Computed properties of MgZnGeSeS3 (P1)

MgZnGeSeS3 was modelled from CdZnGeS4 (I-4; itself a constructed crystal) by replacing Cd by Mg, then replacing 25% of the S by Se in an ordered pattern.

Method
The geometry is from PBEsol (our DFT code, 420 eV cutoff). Single-point runs followed with G0W0@HSE06 (VASP). Values from r2SCAN (our DFT code) follow a separate relaxation.

Computing times, on virtual CPUs of a shared AMD EPYC server
Method | k-points | One run
PBEsol (our DFT code) | 7×7×7 | 2.8 min on 1 CPU
r2SCAN (our DFT code) | 7×7×7 | 94 s on 1 CPU
HSE06 (our DFT code) | 4×4×4 | 1.7 min on 1 CPU
DD-PBE0 (VASP) | 4×4×4 | not given
G0W0@HSE06 (VASP) | 3×3×3 | not given
evGW0@PBEsol (VASP) | 3×3×3 | not given
One run is the wall time to compute the 7-atom cell from scratch, at fixed geometry with those k-points, plus any analysis of its bands, orbitals and charges, which differs between methods. One run of DD-PBE0 (VASP) leaves out the run for its permittivity.

The G0W0@HSE06 gap is rough, as its basis and k-mesh aren't fully converged. The formation energy's elemental references include the S8 molecule.

Structure
The crystal is triclinic (P1). Its primitive cell in JSON:
{"lattice_angstrom": [[0.0015, 5.1918, -3.8389], [-0.0727, 5.2217, 3.8801], [3.8665, -5.2327, -0.0576]], "species": ["Se", "S", "S", "S", "Zn", "Ge", "Mg"], "fractional": [[0.4319, 0.8987, 0.0466], [0.1257, 0.1434, 0.5366], [0.8545, 0.3833, 0.9783], [0.6016, 0.5834, 0.4526], [0.2445, 0.7471, 0.4885], [0.5023, 0.4954, 0.9984], [0.9895, 0.9987, 0.9991]]}

Properties
Property | PBEsol | G0W0@HSE06 | r2SCAN
Band gap (eV) | 1.98 | 3.83 | 2.54
Formation energy (eV/atom) | −0.736 | n/a | −0.882
Volume per atom (Å³) | 21.99 | n/a | 22.63
Mean static permittivity | 9.2 | n/a | 8.2

In PBEsol the gap is direct; the valence edge is mainly S p and Se p; the conduction edge is mainly Ge s, S p and Mg s. The self-consistent evGW0@PBEsol in the program VASP gives a band gap of 3.50 eV.

Stability
At 0 K, PBEsol finds no imaginary vibration at the zone centre.